Relaxed point defects in SiO2 (Pm-3m)

Each is one defect in a periodic cell, named by the atoms that it adds and removes. Nearby atoms may have rearranged, and its site needn't be the most stable one. Unless it was free, the lattice is the bulk crystal's, which may come from another functional.

One interstitial Cu atom (CuO48Si24, charge +1), relaxed in r2SCAN:
73
Lattice="11.9094 0 0 0 11.9094 0 0 0 11.9094" pbc="T T T"
Si 7.523 2.183 -0.001
O 5.957 2.568 0.013
O 8.378 8.372 0.001
Si 7.522 9.725 -0.001
O 4.023 1.32 1.31
O 7.887 1.32 1.316
O 1.334 4.033 1.319
O 10.593 4.043 1.304
O 1.332 7.87 1.321
O 10.591 7.862 1.316
O 4.049 10.58 1.313
O 7.865 10.578 1.327
Si 4.385 -0.001 2.17
Si 7.522 0 2.177
Si 0.004 4.386 2.169
Si 0.006 7.515 2.174
O 5.953 0.013 2.551
O 0.008 5.95 2.563
O 11.904 3.53 3.521
O 0 8.368 3.528
O 3.533 11.901 3.524
O 8.365 11.906 3.539
O 1.328 1.325 4.034
O 10.586 1.315 4.036
O 1.317 10.585 4.041
O 10.575 10.574 4.04
Si -0.001 2.179 4.38
Si 11.904 9.721 4.386
Si 2.182 11.907 4.382
Si 9.723 11.904 4.388
O 2.584 0.002 5.944
O -0.001 2.577 5.943
O 11.906 9.325 5.949
Cu 5.96 5.957 5.956
O 9.335 11.908 5.953
Si 2.188 0 7.508
Si 9.733 0.001 7.516
Si 0.003 2.186 7.508
Si 0.004 9.724 7.512
O 1.332 10.581 7.85
O 1.327 1.325 7.852
O 10.588 1.329 7.86
O 10.592 10.586 7.863
O 3.541 0 8.363
O 0.006 3.542 8.361
O 0.005 8.373 8.372
O 8.382 11.908 8.374
O -0.001 5.956 9.334
O 5.962 11.904 9.326
Si 7.525 0 9.726
Si -0.001 4.39 9.719
Si 0.001 7.521 9.726
Si 4.397 11.907 9.716
O 4.054 1.324 10.574
O 7.865 1.329 10.58
O 1.32 4.04 10.583
O 10.578 4.037 10.567
O 1.326 7.869 10.583
O 10.584 7.874 10.578
O 4.047 10.584 10.577
O 7.876 10.588 10.59
Si 4.39 2.181 11.902
O 3.542 3.539 11.891
O 8.372 3.541 11.905
Si 2.185 4.388 11.902
Si 9.727 4.391 11.895
O 2.576 5.953 11.905
O 9.332 5.955 11.895
Si 2.186 7.518 11.904
Si 9.73 7.518 11.903
O 3.542 8.366 11.9
O 5.959 9.326 11.899
Si 4.395 9.721 11.899

One interstitial Cu atom (CuO96Si48, charge -1), relaxed in r2SCAN:
145
Lattice="11.9094 11.9094 0 11.9094 0 -11.9094 0 11.9094 -11.9094" pbc="T T T"
O 10.599 10.599 -19.784
O 13.232 10.593 -19.783
O 10.589 13.233 -19.779
O 13.225 13.228 -19.775
Si 11.912 9.729 -19.431
Si 9.727 11.911 -19.429
Si 14.095 11.913 -19.427
Si 11.91 14.096 -19.424
O 11.92 9.339 -17.868
O 9.34 11.917 -17.866
O 14.479 11.902 -17.863
O 11.899 14.48 -17.86
Cu 17.851 17.871 -17.823
Si 11.909 9.722 -16.304
Si 9.724 11.906 -16.302
Si 14.092 11.908 -16.3
Si 11.907 14.09 -16.298
O 10.594 10.591 -15.954
O 13.23 10.585 -15.949
O 10.587 13.226 -15.945
O 13.22 13.22 -15.945
O 11.916 8.374 -15.445
O 8.376 11.915 -15.443
O 15.439 11.903 -15.44
O 11.901 15.436 -15.436
O 11.911 5.951 -14.476
O 5.952 11.914 -14.478
O 17.862 11.902 -14.478
O 11.899 17.86 -14.476
Si 11.906 4.388 -14.09
Si 11.909 7.516 -14.096
Si 4.389 11.908 -14.092
Si 7.517 11.91 -14.095
Si 16.298 11.909 -14.092
Si 19.425 11.911 -14.095
Si 11.907 16.297 -14.09
Si 11.91 19.425 -14.096
O 10.593 4.033 -13.219
O 13.228 4.034 -13.227
O 10.596 7.872 -13.227
O 13.233 7.866 -13.236
O 4.037 10.593 -13.223
O 7.873 10.596 -13.226
O 15.948 10.588 -13.229
O 19.781 10.591 -13.231
O 4.034 13.228 -13.229
O 7.866 13.233 -13.233
O 15.942 13.223 -13.224
O 19.776 13.228 -13.228
O 10.587 15.943 -13.226
O 13.221 15.942 -13.221
O 10.589 19.781 -13.234
O 13.226 19.777 -13.228
O 8.375 3.534 -11.903
Si 9.724 4.391 -11.907
Si 14.091 4.39 -11.907
O 9.343 5.956 -11.904
O 14.476 5.953 -11.915
Si 9.728 7.52 -11.912
Si 14.095 7.518 -11.913
O 3.535 8.375 -11.905
O 8.379 8.379 -11.904
O 15.444 8.375 -11.916
O 5.957 9.342 -11.906
O 17.867 9.341 -11.917
Si 4.393 9.724 -11.909
Si 7.521 9.727 -11.911
Si 16.303 9.724 -11.908
Si 19.43 9.727 -11.91
Si 4.389 14.091 -11.908
Si 7.516 14.095 -11.91
Si 16.298 14.092 -11.91
Si 19.426 14.095 -11.911
O 5.952 14.477 -11.913
O 17.861 14.477 -11.902
O 8.375 15.443 -11.914
O 15.439 15.44 -11.903
Si 9.724 16.301 -11.906
Si 14.091 16.299 -11.908
O 9.343 17.866 -11.916
O 14.476 17.862 -11.903
Si 9.728 19.429 -11.911
Si 14.095 19.427 -11.913
O 10.586 4.043 -10.584
O 13.223 4.037 -10.592
O 10.591 7.875 -10.592
O 13.226 7.876 -10.6
O 4.044 10.586 -10.586
O 7.876 10.59 -10.591
O 15.952 10.591 -10.591
O 19.786 10.595 -10.595
O 4.037 13.222 -10.593
O 7.872 13.226 -10.596
O 15.948 13.228 -10.588
O 19.78 13.231 -10.591
O 13.23 15.947 -10.586
O 10.593 15.952 -10.591
O 10.598 19.786 -10.599
O 13.233 19.785 -10.593
Si 11.91 4.393 -9.723
Si 11.913 7.522 -9.73
Si 4.393 11.909 -9.724
Si 7.52 11.911 -9.727
Si 16.303 11.908 -9.724
Si 19.43 11.91 -9.727
Si 11.909 16.303 -9.723
Si 11.912 19.431 -9.729
O 11.908 5.958 -9.343
O 5.957 11.905 -9.342
O 17.867 11.916 -9.341
O 11.92 17.868 -9.343
O 8.38 0.006 -8.379
O 11.903 3.535 -8.374
O 0.009 8.382 -8.383
O 11.906 8.382 -8.383
O 3.534 11.904 -8.376
O 8.379 11.904 -8.379
O 15.444 11.916 -8.376
O 11.915 15.444 -8.375
O 10.592 10.592 -7.873
O 13.225 10.6 -7.875
O 10.596 13.227 -7.87
O 13.232 13.235 -7.865
Si 11.912 9.729 -7.521
Si 9.727 11.912 -7.519
Si 14.095 11.912 -7.518
Si 11.909 14.097 -7.516
O 11.908 9.34 -5.959
O 9.34 11.903 -5.956
O 14.479 11.915 -5.954
O 11.911 14.479 -5.951
Si 11.91 9.722 -4.394
Si 9.724 11.906 -4.392
Si 14.092 11.907 -4.391
Si 11.906 14.09 -4.389
O 10.587 10.584 -4.045
O 13.223 10.592 -4.04
O 10.594 13.219 -4.035
O 13.227 13.227 -4.037
O 3.53 0.006 -3.531
O 0.004 3.527 -3.527
O 11.903 8.374 -3.535
O 8.375 11.903 -3.534
O 3.53 3.531 -0.006
O 8.38 8.378 -0.006

One interstitial Cu atom (CuO96Si48, atomic moments summing to 0.3 μB), relaxed in r2SCAN:
145
Lattice="11.9094 11.9094 0 11.9094 0 -11.9094 0 11.9094 -11.9094" pbc="T T T"
O 10.593 10.593 -19.78
O 13.229 10.594 -19.78
O 10.591 13.23 -19.777
O 13.229 13.23 -19.774
Si 11.911 9.727 -19.428
Si 9.726 11.91 -19.427
Si 14.094 11.911 -19.427
Si 11.909 14.095 -19.425
O 11.912 9.334 -17.866
O 9.335 11.91 -17.864
O 14.484 11.909 -17.864
O 11.906 14.485 -17.862
Cu 17.86 17.866 -17.852
Si 11.91 9.724 -16.303
Si 9.724 11.908 -16.301
Si 14.092 11.909 -16.302
Si 11.908 14.091 -16.3
O 10.59 10.589 -15.954
O 13.228 10.589 -15.951
O 10.59 13.225 -15.948
O 13.226 13.226 -15.948
O 11.909 8.375 -15.444
O 8.375 11.909 -15.443
O 15.441 11.91 -15.442
O 11.908 15.44 -15.44
O 11.906 5.953 -14.48
O 5.953 11.908 -14.481
O 17.862 11.908 -14.481
O 11.906 17.862 -14.48
Si 11.908 4.389 -14.091
Si 11.909 7.517 -14.095
Si 4.389 11.909 -14.093
Si 7.517 11.91 -14.094
Si 16.299 11.909 -14.093
Si 19.426 11.91 -14.094
Si 11.908 16.298 -14.091
Si 11.909 19.426 -14.095
O 10.59 4.038 -13.226
O 13.227 4.037 -13.227
O 10.591 7.869 -13.23
O 13.229 7.866 -13.231
O 4.04 10.59 -13.228
O 7.869 10.591 -13.229
O 15.95 10.59 -13.228
O 19.778 10.592 -13.229
O 4.036 13.228 -13.228
O 7.865 13.23 -13.23
O 15.945 13.228 -13.228
O 19.774 13.23 -13.23
O 10.59 15.947 -13.226
O 13.227 15.946 -13.227
O 10.591 19.779 -13.23
O 13.229 19.776 -13.231
O 8.374 3.534 -11.909
Si 9.725 4.391 -11.908
Si 14.092 4.39 -11.909
O 9.339 5.955 -11.91
O 14.479 5.954 -11.909
Si 9.727 7.519 -11.91
Si 14.094 7.518 -11.911
O 3.535 8.375 -11.91
O 8.377 8.376 -11.909
O 15.444 8.375 -11.909
O 5.956 9.338 -11.911
O 17.866 9.338 -11.911
Si 4.392 9.725 -11.91
Si 7.52 9.727 -11.91
Si 16.302 9.725 -11.909
Si 19.43 9.727 -11.909
Si 4.389 14.092 -11.909
Si 7.517 14.094 -11.909
Si 16.299 14.092 -11.909
Si 19.426 14.094 -11.91
O 5.953 14.48 -11.908
O 17.862 14.48 -11.908
O 8.374 15.444 -11.909
O 15.441 15.442 -11.91
Si 9.725 16.3 -11.908
Si 14.092 16.3 -11.909
O 9.34 17.865 -11.91
O 14.479 17.864 -11.909
Si 9.727 19.429 -11.91
Si 14.094 19.428 -11.911
O 10.589 4.043 -10.588
O 13.228 4.04 -10.589
O 10.592 7.872 -10.591
O 13.229 7.872 -10.593
O 4.044 10.589 -10.589
O 7.873 10.591 -10.591
O 15.954 10.588 -10.588
O 19.783 10.591 -10.59
O 4.04 13.227 -10.59
O 7.869 13.229 -10.591
O 15.95 13.227 -10.59
O 19.778 13.229 -10.591
O 13.228 15.949 -10.589
O 10.59 15.952 -10.588
O 10.592 19.782 -10.591
O 13.229 19.781 -10.593
Si 11.909 4.393 -9.724
Si 11.911 7.52 -9.727
Si 4.393 11.909 -9.725
Si 7.52 11.909 -9.726
Si 16.302 11.909 -9.725
Si 19.429 11.909 -9.726
Si 11.909 16.302 -9.724
Si 11.911 19.43 -9.727
O 11.912 5.957 -9.339
O 5.956 11.911 -9.338
O 17.866 11.911 -9.338
O 11.912 17.866 -9.339
O 8.378 -0.001 -8.377
O 11.909 3.534 -8.375
O 0.001 8.379 -8.379
O 11.91 8.379 -8.379
O 3.534 11.909 -8.376
O 8.378 11.909 -8.377
O 15.444 11.909 -8.376
O 11.909 15.444 -8.375
O 10.592 10.593 -7.871
O 13.228 10.594 -7.87
O 10.591 13.229 -7.867
O 13.229 13.23 -7.865
Si 11.911 9.727 -7.519
Si 9.726 11.91 -7.517
Si 14.094 11.911 -7.517
Si 11.909 14.095 -7.516
O 11.912 9.334 -5.957
O 9.334 11.91 -5.955
O 14.484 11.909 -5.955
O 11.907 14.485 -5.953
Si 11.91 9.724 -4.394
Si 9.724 11.908 -4.392
Si 14.092 11.909 -4.392
Si 11.908 14.092 -4.391
O 10.59 10.589 -4.045
O 13.228 10.589 -4.042
O 10.59 13.225 -4.039
O 13.226 13.226 -4.039
O 3.532 0.001 -3.533
O -0.001 3.53 -3.531
O 11.909 8.375 -3.534
O 8.375 11.909 -3.534
O 3.532 3.533 -0.001
O 8.377 8.377 0.001
